Relaxed structures: NaFeH3

Films of NaFeH3 with (11-20) faces were cut to different thicknesses. Each has the bulk's composition, and bare surfaces. Indices refer to the conventional cell of the ordered crystal (P63/mmc). The in-plane lattice was held at the bulk's, and all atoms relaxed.

The (11-20) surface of NaFeH3 (P63/mmc), 5.0 Å film, spin-polarized, relaxed in PBEsol:
20
Lattice="8.6953 0 0 0 4.5376 0 0 0 17.6669" pbc="T T F"
H 4.889 1.134 6.712
H 3.806 3.403 6.712
H 3.103 1.134 7.704
Na 7.022 1.134 7.662
Na 1.673 3.403 7.662
H 5.592 3.403 7.704
Fe 4.348 0 7.816
Fe 4.348 2.269 7.816
H 0.609 1.134 8.744
H 8.086 3.403 8.744
H 4.957 1.134 8.923
H 3.738 3.403 8.923
Fe 0 0 9.851
Fe 0 2.269 9.851
Na 2.675 1.134 10.005
H 7.451 1.134 9.963
H 1.245 3.403 9.963
Na 6.021 3.403 10.005
H 0.541 1.134 10.955
H 8.154 3.403 10.955

The (11-20) surface of NaFeH3 (P63/mmc), 7.5 Å film, spin-polarized, relaxed in PBEsol:
30
Lattice="8.6953 0 0 0 4.5376 0 0 0 20.1763" pbc="T T F"
H 4.917 1.134 6.528
H 3.778 3.403 6.528
Fe 4.348 0 7.614
H 3.097 1.134 7.552
Fe 4.348 2.269 7.614
H 5.598 3.403 7.552
Na 7.048 1.134 7.799
Na 1.647 3.403 7.799
H 4.928 1.134 8.722
H 3.768 3.403 8.722
H 0.631 1.134 9.004
H 8.064 3.403 9.004
Fe 0 0 10.088
Na 2.91 1.134 10.088
H 7.453 1.134 10.088
Fe 0 2.269 10.088
H 1.242 3.403 10.088
Na 5.785 3.403 10.088
H 0.631 1.134 11.172
H 8.064 3.403 11.172
H 4.928 1.134 11.454
H 3.768 3.403 11.454
Na 7.048 1.134 12.377
Na 1.647 3.403 12.377
Fe 4.348 0 12.562
H 3.097 1.134 12.624
Fe 4.348 2.269 12.562
H 5.598 3.403 12.624
H 4.917 1.134 13.648
H 3.778 3.403 13.648

The (11-20) surface of NaFeH3 (P63/mmc), 10.0 Å film, spin-polarized, relaxed in PBEsol:
40
Lattice="8.6953 0 0 0 4.5376 0 0 0 22.6857" pbc="T T F"
H 4.909 1.134 6.591
H 3.786 3.403 6.591
H 3.099 1.134 7.628
H 5.597 3.403 7.628
Fe 4.348 0 7.681
Fe 4.348 2.269 7.681
Na 7.034 1.134 7.759
Na 1.661 3.403 7.759
H 4.936 1.134 8.782
H 3.759 3.403 8.782
H 0.631 1.134 8.896
H 8.064 3.403 8.896
Fe 0 0 9.982
H 7.452 1.134 10.046
Fe 0 2.269 9.982
H 1.243 3.403 10.046
Na 2.912 1.134 10.171
Na 5.784 3.403 10.171
H 0.622 1.134 11.061
H 8.073 3.403 11.061
H 4.97 1.134 11.625
H 3.725 3.403 11.625
Na 7.259 1.134 12.515
Na 1.436 3.403 12.515
H 3.105 1.134 12.64
H 5.591 3.403 12.64
Fe 4.348 0 12.703
Fe 4.348 2.269 12.703
H 4.979 1.134 13.789
H 3.716 3.403 13.789
H 0.589 1.134 13.904
H 8.106 3.403 13.904
Na 2.686 1.134 14.927
Na 6.009 3.403 14.927
Fe 0 0 15.005
Fe 0 2.269 15.005
H 7.446 1.134 15.058
H 1.249 3.403 15.058
H 0.561 1.134 16.095
H 8.134 3.403 16.095
